Relaxed structures: amorphous Si78Al22 oxynitride with 21% N

A learned potential made each cell by melting and quenching, and DFT then relaxed it at 0 K.

A cell of the glass, with its volume free (Al8N14O51Si30), relaxed in r2SCAN+rVV10:
103
Lattice="10.8797 0 0 0 10.8797 0 0 0 10.8797" pbc="T T T"
N 6.824 0.006 0.067
Al 5.416 9.618 0.112
N 3.845 8.423 0.35
O 9.86 3.707 0.407
O 3.251 4.51 0.353
O 9.375 9.222 0.352
N 1.5 2.325 0.508
O 2.695 10.672 0.643
O 1.127 8.083 0.899
Si 0.1 6.772 1.082
Si 2.485 8.928 1.141
O 0.361 10.852 1.18
Si 1.623 0.876 1.336
Si 7.409 0.934 1.362
Si 9.884 10.105 1.579
O 8.952 0.534 1.71
Al 9.075 3.608 1.914
Al 2.993 5.302 1.909
N 9.533 6.748 1.871
N 7.546 2.657 1.985
O 1.117 5.666 2.025
O 3.894 6.595 2.642
N 6.374 0.552 2.689
O 2.712 8.963 2.743
O 2.061 1.094 2.832
O 4.992 2.953 2.807
O 5.288 8.977 2.834
O 10.208 9.188 2.881
Si 9.12 7.94 2.986
O 7.766 8.946 2.986
N 10.527 3.391 3.074
Si 6.403 2.201 3.196
N 2.545 4.064 3.235
Si 4 8.075 3.266
Si 0.923 4.56 3.353
Si 6.516 9.901 3.42
Si 3.905 3.365 3.933
Si 10.241 2.305 4.334
O 9.805 0.764 4.381
Si 2.292 1.029 4.386
O 9.098 7.212 4.447
O 3.575 1.927 4.717
O 7.685 4.916 4.727
O 0.583 5.24 4.829
N 6.744 2.294 4.911
O 4.737 4.325 4.934
O 2.098 10.426 4.921
O 1.001 1.987 5.03
N 3.942 8.21 4.996
O 6.414 10.368 4.994
O 6.622 7.381 5.076
Si 7.958 6.452 5.261
O 9.359 3.044 5.465
Si 7.78 3.504 5.575
Si 2.702 9.148 5.745
Si 6.56 0.859 5.946
Al 9.402 0.16 5.974
Si 5.303 7.701 5.962
O 2.744 5.153 6.196
Si 1.171 5.062 6.35
O 1.489 8.231 6.322
Si 4.315 4.872 6.398
O 9.385 9.37 6.409
O 7.991 0.813 6.676
Si 1.111 2.102 6.725
O 5.041 6.276 6.675
O 8.43 6.303 6.822
O 0.67 3.61 6.931
O 3.322 9.871 7.022
N 5.321 0.822 7.148
O 10.826 0.971 7.15
O 7.565 3.862 7.148
O 5.663 8.848 7.077
O 2.553 1.724 7.163
O 4.586 3.795 7.525
Si 4.812 10.154 7.611
N 0.821 6.016 7.714
Al 4.178 2.165 7.847
Si 1.155 7.676 7.818
Si 8.179 5.132 7.974
Si 9.308 9.001 7.957
O 10.651 8.247 8.405
O 9.596 4.704 8.659
O 7.967 8.493 8.735
Si 10.763 0.49 8.805
O 9.46 10.424 8.828
O 2.336 7.962 8.88
Si 0.149 5.289 9.102
O 7.246 5.726 9.106
O 4.884 7.214 9.05
O 1.328 10.843 9.179
Al 6.592 7.282 9.343
N 4.37 9.946 9.287
O 10.319 1.803 9.603
N 3.564 2.045 9.62
O 1.064 3.929 9.62
Si 3.782 8.234 9.551
Al 2.968 0.29 9.732
Al 7.937 9.517 10.348
O 0.151 6.197 10.421
Si 2.736 3.184 10.504
Si 0.114 2.889 10.568
O 6.626 8.331 10.751

A cell of the glass, with its volume free (Al9N13O50Si28), relaxed in r2SCAN+rVV10:
100
Lattice="10.9402 0 0 0 10.9402 0 0 0 10.9402" pbc="T T T"
O 6.086 6.044 0.095
O 10.911 6.848 0.266
O 1.232 10.638 0.418
Si 10.024 2.459 0.586
O 9.903 9.41 0.551
O 3.83 10.044 0.582
Al 9.463 7.579 0.743
Si 4.202 3.178 0.804
O 0.502 3.163 0.879
O 7.569 10.545 0.929
O 4.14 4.723 1.141
O 10.005 0.972 1.194
O 8.622 3.331 1.167
O 2.485 6.886 1.222
Si 10.839 10.551 1.326
O 5.651 2.49 1.449
N 3.084 2.238 1.733
Si 1.649 3.119 2.125
O 8.627 7.396 2.202
Al 7.22 2.875 2.265
Al 3.275 5.737 2.295
Si 6.98 10.738 2.432
O 5.412 10.889 2.454
Al 4.52 1.44 2.621
O 1.958 4.602 2.63
O 10.905 10.062 2.798
O 7.673 1.2 3.111
O 0.717 2.321 3.24
O 7.626 9.59 3.352
O 6.776 3.931 3.526
O 4.152 6.599 3.569
Si 8.036 7.988 3.586
O 4.96 2.06 4.144
O 6.727 7.176 4.053
Al 10.422 9.561 4.351
Si 5.172 7.328 4.569
Si 5.944 3.214 4.728
N 9.265 8.194 4.735
Si 0.551 2.644 4.793
O 5.003 8.952 4.822
Al 7.883 0.907 4.98
O 1.034 9.127 4.988
O 9.971 3.092 5.283
O 1.619 3.735 5.269
O 9.674 0.025 5.353
O 9.744 5.65 5.367
O 4.856 4.158 5.493
O 0.917 1.351 5.679
N 7.155 2.517 5.736
N 6.551 0.089 6.024
Si 9.675 7.154 5.971
Si 5.294 9.912 6.104
N 5.063 6.691 6.19
Si 9.753 4.349 6.323
Si 10.855 0.46 6.547
Si 1.12 8.728 6.527
O 3.848 10.618 6.527
Si 4.336 5.22 6.576
O 2.689 5.495 6.651
Si 1.697 4.22 6.81
O 0.118 7.506 6.762
Si 6.414 1.561 6.924
O 0.156 4.425 7.283
O 8.479 4.531 7.345
O 8.721 7.137 7.294
N 0.987 10.301 7.33
N 2.545 8.402 7.391
O 5.721 8.971 7.392
O 9.91 1.231 7.596
Si 2.754 10.161 7.632
Si 5.477 7.41 7.655
O 2.399 3.109 7.798
N 5.08 2.006 7.88
N 4.606 4.688 8.164
Si 8.188 5.927 8.213
O 7.401 1.569 8.362
Si 3.902 3.171 8.422
N 6.629 6.531 8.574
Si 2.721 7.458 8.751
Si 8.946 1.286 8.878
O 4.311 7.307 8.883
N 3.331 10.495 9.216
Si 5.781 2.107 9.464
O 1.938 6.212 9.472
O 8.822 10.708 9.498
Al 5.63 5.117 9.622
O 8.743 5.501 9.705
N 9.449 2.481 9.934
O 6.691 3.526 9.854
N 4.272 2.857 10.073
O 2.025 8.424 10.147
O 5.841 9.072 10.15
O 5.801 0.67 10.228
Si 4.84 10.308 10.218
Al 8.35 3.912 10.294
Al 6.537 7.487 10.253
O 8.177 8.194 10.534
Si 2.487 9.977 10.624
Si 8.442 9.816 10.756
Si 1.526 6.918 10.931

A cell of the glass, with its volume free (Al8N14O51Si30), relaxed in r2SCAN+rVV10:
103
Lattice="11.1796 0 0 0 11.1796 0 0 0 11.1796" pbc="T T T"
Si 4.149 7.668 0.133
O 7.1 1.064 0.426
O 7.144 4.089 0.371
N 0.605 4.816 0.447
Si 8.359 7.979 0.354
O 2.615 7.587 0.644
O 0.992 1.422 0.651
Al 1.509 3.257 0.713
Al 10.824 0.073 1.087
Si 7.755 10.93 1.07
O 5.069 8.317 1.333
O 9.329 5.314 1.457
O 9.176 0.151 1.685
Si 8.037 4.432 1.738
Si 10.958 5.451 1.814
O 2.579 3.235 2.014
O 8.178 7.891 1.983
O 0.341 10.018 2.014
N 0.272 7.088 2.084
Si 1.998 7.138 2.096
O 6.707 10.216 2.146
O 8.308 2.963 2.423
O 2.83 5.848 2.533
Si 5.603 9.158 2.567
N 7.1 5.364 2.839
Si 0.279 8.683 2.863
O 4.649 4.181 3.119
Si 3.019 4.327 3.091
O 11.162 4.571 3.157
Si 7.669 6.954 3.168
N 1.957 8.43 3.246
O 4.441 9.717 3.512
O 6.249 7.864 3.657
Si 7.992 2.23 3.815
Si 5.948 4.611 3.871
O 7.575 0.712 3.983
O 10.354 8.913 4.035
Si 3.166 8.946 4.244
O 8.666 6.971 4.405
O 6.513 3.118 4.458
O 2.373 4.162 4.532
Al 0.64 4.029 4.71
O 3.83 7.523 4.747
O 0.153 2.363 4.956
O 5.737 5.697 5.065
Si 5.347 7.266 5.056
Si 9.426 8.244 5.165
N 8.706 2.746 5.306
O 2.787 9.852 5.495
Al 8.023 11.037 5.545
O 9.692 0.289 5.621
Si 10.11 1.821 5.823
N 8.141 9.176 5.864
Si 7.168 2.6 6.031
O 0.133 4.876 6.171
O 10.373 7.592 6.286
O 5.766 8.052 6.373
O 1.257 0.271 6.735
N 6.828 1.072 6.651
O 6.632 3.883 6.934
Si 2.104 10.082 6.935
O 7.791 6.641 7.03
Si 7.283 8.207 6.981
O 1.281 8.771 7.361
N 10.441 2.021 7.525
Si 10.743 5.187 7.603
Si 0.877 1.479 7.733
O 1.958 2.706 7.704
Si 11.067 8.006 7.711
N 9.124 4.498 7.848
Si 7.644 5.239 7.779
O 3.238 10.302 8.069
Si 6.605 0.833 8.35
O 4.233 3.514 8.297
O 10.096 9.046 8.442
Si 5.796 3.658 8.47
N 0.06 6.522 8.524
O 7.175 8.623 8.535
Si 9.827 3.125 8.685
O 7.97 11.174 8.806
Si 2.719 3.549 8.859
O 0.013 4.061 8.931
N 6.467 5.105 8.971
O 1.071 0.833 9.188
N 6.463 2.311 9.159
N 5.619 10.78 9.157
O 2.374 5.024 9.304
Si 7.098 9.94 9.474
Si 4.029 10.247 9.471
Al 0.778 5.452 9.908
O 9.139 2.665 10.045
O 4.178 8.746 10.087
Al 9.979 9.424 10.09
O 2.488 2.655 10.33
Si 1.921 1.041 10.498
O 3.158 0.003 10.551
Al 7.513 2.447 10.659
Al 6.341 5.62 10.684
O 10.738 10.778 10.654
O 7.482 6.831 10.927
O 4.768 6.221 11.03
N 7.864 9.615 10.992
O 9.879 7.98 11.059

A cell of the glass, with its volume free (Al8N12O48Si27), relaxed in r2SCAN+rVV10:
95
Lattice="10.6445 0 0 0 10.6445 0 0 0 10.6445" pbc="T T T"
O 3.543 0.724 0
Al 7.128 10.285 0.228
Si 0.538 2.86 0.326
N 8.401 0.922 0.417
O 9.766 7.073 0.659
O 7.9 8.955 1.02
O 0.311 1.489 1.247
O 8.435 3.841 1.154
O 10.444 9.558 1.222
Si 1.438 8.957 1.299
Si 9.671 0.512 1.413
O 0.571 4.07 1.409
Al 4.44 0.891 1.466
Si 9.236 8.276 1.544
O 5.651 10.191 1.495
O 5.148 2.428 1.727
O 1.594 7.539 2.046
O 5.764 4.833 2.382
O 6.063 7.513 2.353
O 2.059 9.936 2.463
Si 8.376 4.133 2.714
Si 5.802 9.064 2.732
Si 5.791 3.294 2.886
Si 0.631 4.134 3.018
N 9.146 0.428 3.083
Si 6.439 6.127 3.122
O 3.661 0.971 3.16
N 9.269 8.249 3.225
N 8.068 5.677 3.313
N 7.349 2.853 3.354
O 1.909 3.31 3.524
Si 1.635 6.865 3.536
O 4.344 9.119 3.469
N 0.422 5.698 3.596
N 9.793 3.368 3.711
O 6.921 9.627 3.744
Si 3.107 10.129 3.713
Si 8.683 1.891 3.808
O 3.153 6.343 3.846
Si 8.559 9.624 3.883
Al 3.169 2.383 4.132
Al 9.469 6.621 4.066
O 4.806 3.265 4.301
O 5.71 6.208 4.576
O 1.251 7.966 4.715
Si 4.192 6.343 5.098
O 2.778 10.413 5.262
N 8.917 1.819 5.493
O 8.786 9.822 5.483
Si 9.836 3.23 5.592
N 9.629 7.012 5.89
O 4.048 7.711 5.941
N 3.239 2.38 5.988
Si 4.544 3.543 6.011
Si 0.621 7.409 6.155
O 0.591 2.749 6.256
O 9.162 4.435 6.348
N 3.9 5.108 6.252
O 1.445 6.03 6.41
Si 8.786 0.468 6.464
Al 3.361 0.32 6.873
O 5.99 9.276 6.864
O 5.791 3.259 6.971
Si 8.963 5.926 7.026
Si 1.971 2.71 7.076
Si 4.734 8.35 7.249
O 7.352 6.108 7.268
O 7.528 0.641 7.401
O 4.9 0.808 7.449
Si 2.614 5.507 7.396
O 10.039 0.136 7.486
N 0.887 8.464 7.507
O 2.162 4.038 7.948
O 3.48 9.287 7.86
Si 6.17 10.576 7.864
Si 10.206 9.277 8.008
O 2.311 1.39 8.14
O 9.712 6.031 8.448
O 5.262 7.358 8.364
Si 5.788 3.386 8.638
Si 6.441 6.286 8.632
O 2.768 6.593 8.558
Al 2.265 8.246 8.782
O 5.61 4.948 8.951
O 9.212 8.72 9.068
O 4.395 2.756 9.191
O 7.101 2.806 9.302
O 6.246 10.201 9.41
Si 3.13 1.899 9.638
Al 9.048 7.013 9.716
O 7.361 6.716 9.85
O 10.052 2.948 9.854
O 2.021 2.797 10.348
Al 8.406 2.67 10.436
O 1.889 8.863 10.402

A cell of the glass, with its volume free (Al8N14O51Si30), relaxed in r2SCAN+rVV10:
103
Lattice="10.9783 0 0 0 10.9783 0 0 0 10.9783" pbc="T T T"
Si 10.526 4.963 0.048
Si 8.474 2.688 0.073
Al 1.324 7.259 0.217
O 9.107 1.226 0.432
O 9.509 3.836 0.634
O 7.032 2.764 0.759
O 7.527 6.944 0.946
N 0.771 5.633 0.994
O 0.634 8.479 1.144
O 3.651 2.844 1.223
O 9.257 9.586 1.153
Si 3.952 4.485 1.379
Si 3.972 10.618 1.702
Si 10.384 8.839 2.11
O 4.702 9.223 2.077
O 4.984 1.042 2.194
Al 6.19 2.397 2.189
O 5.346 4.303 2.404
Si 1.299 5.01 2.461
O 2.929 5.104 2.476
Si 7.944 7.16 2.492
N 2.638 0.093 2.613
Al 3.324 1.77 2.71
O 0.925 3.451 2.79
N 9.588 7.377 2.785
O 7.097 8.466 2.88
O 7.387 5.808 3.249
O 5.042 6.913 3.349
Si 5.529 8.517 3.278
O 10.895 9.773 3.281
Si 5.823 5.498 3.522
O 7.065 2.238 3.657
O 0.715 5.859 3.703
Al 1.28 10.706 3.827
Si 10.338 6.617 4.144
Si 1.157 2.679 4.237
O 0.494 1.245 4.257
N 2.883 2.488 4.306
O 5.509 9.328 4.654
O 5.598 4.842 4.992
O 5.159 1.155 5.08
Si 6.713 1.626 5.091
O 10.852 7.788 5.073
N 9.485 5.601 5.296
O 0.56 3.613 5.427
N 1.603 9.859 5.543
O 7.654 0.373 5.55
Si 3.755 1.804 5.568
O 7.703 7.678 5.684
Al 6.257 8.587 6.027
Si 0.21 9.026 5.976
O 6.857 2.82 6.233
Si 10.484 4.515 6.21
O 9.723 9.701 6.33
Si 6.181 4.278 6.403
Si 8.435 6.455 6.402
O 4.979 7.571 6.495
O 3.063 0.829 6.642
O 4.181 2.994 6.562
Si 8.49 10.66 6.75
Si 2.243 10.485 7.011
O 9.423 3.608 7.051
N 7.242 5.454 7.15
O 0.387 5.442 7.263
O 0.742 8.11 7.345
Al 4.387 6.375 7.443
O 7.231 9.656 7.492
O 9.355 6.978 7.696
N 9.123 0.803 7.808
N 5.119 4.604 7.848
O 0.844 10.826 7.775
Si 10.917 6.794 8.02
Si 3.949 3.29 8.145
Si 9.338 2.48 8.198
O 2.373 3.614 8.317
N 3.01 9.603 8.292
O 2.989 6.466 8.443
Si 10.655 0.479 8.613
Si 6.404 5.487 8.646
Al 2.106 8.065 8.641
N 10.91 2.137 8.758
O 5.341 6.742 9.063
Si 7.003 9.325 9.178
O 4.451 2.297 9.287
Si 1.184 3.089 9.339
O 8.341 2.888 9.419
O 0.697 7.182 9.456
O 7.698 7.885 9.487
O 5.435 9.346 9.457
O 0.344 4.419 9.734
Si 3.84 9.609 9.817
O 10.389 10.493 9.898
O 7.275 5.308 9.953
Si 3.911 6.562 9.99
O 7.761 10.403 10.09
N 3.087 8.018 10.422
O 1.876 2.191 10.455
O 9.606 6.219 10.478
Si 8.065 6.644 10.474
Al 3.514 1.713 10.649
N 4.051 5.255 10.924
Si 9.138 10.661 10.94
N 3.795 10.869 10.977

A cell of the glass, with its volume free (Al8N14O51Si30), relaxed in r2SCAN+rVV10:
103
Lattice="10.8641 0 0 0 10.8641 0 0 0 10.8641" pbc="T T T"
O 4.736 2.29 0.078
Si 8.448 7.435 0.114
Al 3.577 10.519 0.112
O 2.201 7.97 0.196
Si 5.913 6.06 0.318
Si 8.415 3.383 0.458
Si 10.553 5.587 0.61
O 7.494 8.679 0.613
O 2.64 1.107 0.802
Al 0.917 1.581 0.856
O 9.221 2.229 1.327
O 7.472 4.264 1.296
N 9.545 6.825 1.286
Si 3.775 2.207 1.387
O 3.176 9.697 1.747
O 3.116 3.638 1.817
O 0.833 5.223 1.777
Si 2.334 8.25 1.765
O 10.735 0.252 1.852
N 5.804 6.138 2.02
O 0.861 2.617 2.217
Si 1.624 3.975 2.505
O 3.256 7.175 2.532
N 0.841 8.494 2.485
Si 9.364 1.239 2.589
O 4.29 1.265 2.602
Al 6.952 4.82 2.765
Al 10.113 7.587 2.87
N 7.958 0.524 2.958
Si 0.288 9.97 3.043
Si 4.549 6.394 3.073
Al 3.406 10.772 3.215
O 6.083 3.487 3.466
O 8.339 5.216 3.666
O 4.061 5.086 3.871
N 9.677 9.357 3.864
O 10.232 1.58 3.965
O 1.667 4.209 4.132
O 6.703 9.307 4.101
Si 8.09 10.212 4.057
N 1.57 10.775 4.083
O 5.194 7.154 4.447
Si 4.912 3.817 4.453
O 9.97 6.948 4.562
N 3.892 9.591 4.582
O 3.758 2.728 4.82
Si 5.361 8.767 4.805
Si 0.474 1.048 5.017
Si 8.882 5.782 5.041
Si 2.364 3.393 5.37
O 1.27 8.391 5.432
Si 2.314 9.604 5.354
Al 10.373 8.504 5.554
O 1.387 2.163 5.745
O 9.804 4.695 5.821
O 8.006 10.748 5.784
O 7.663 6.336 5.917
O 6.424 2.059 5.965
N 5.524 4.458 5.959
O 10.746 10.728 5.993
Al 5.968 6.394 6.185
O 5.86 8.309 6.347
O 9.66 2.089 6.537
Si 6.792 0.656 6.612
O 2.862 4.233 6.712
O 9.287 8.296 6.909
O 2.483 10.187 6.869
Al 9.46 0.446 7.035
Si 6.453 3.367 6.96
Si 9.51 3.619 6.97
O 5.505 10.657 7.014
Si 4.361 4.551 7.335
O 7.926 3.823 7.399
N 4.925 6.106 7.71
Si 5.629 9.183 7.753
O 7.607 1.057 7.957
N 5.274 3.318 8.248
O 10.577 3.907 8.164
Si 2.618 9.47 8.329
N 4.141 8.641 8.357
Si 8.788 8.837 8.359
O 9.477 10.295 8.431
O 1.427 8.356 8.613
N 7.003 9.057 8.744
Si 4.279 7.022 8.964
O 2.846 6.287 9.212
O 9.579 1.854 9.42
Si 8.044 1.369 9.515
O 2.624 10.505 9.545
Si 10.538 3.192 9.614
O 9.238 7.922 9.627
Si 1.626 7.198 9.749
Si 5.664 3.251 9.967
N 7.301 2.753 10.126
O 0.463 6.207 10.174
O 0.966 2.512 10.253
O 4.997 7.192 10.422
Si 6.766 9.694 10.416
O 7.732 0.135 10.468
O 5.309 4.708 10.528
O 7.394 6.289 10.542
N 9.767 4.253 10.731
O 5.253 10.135 10.722
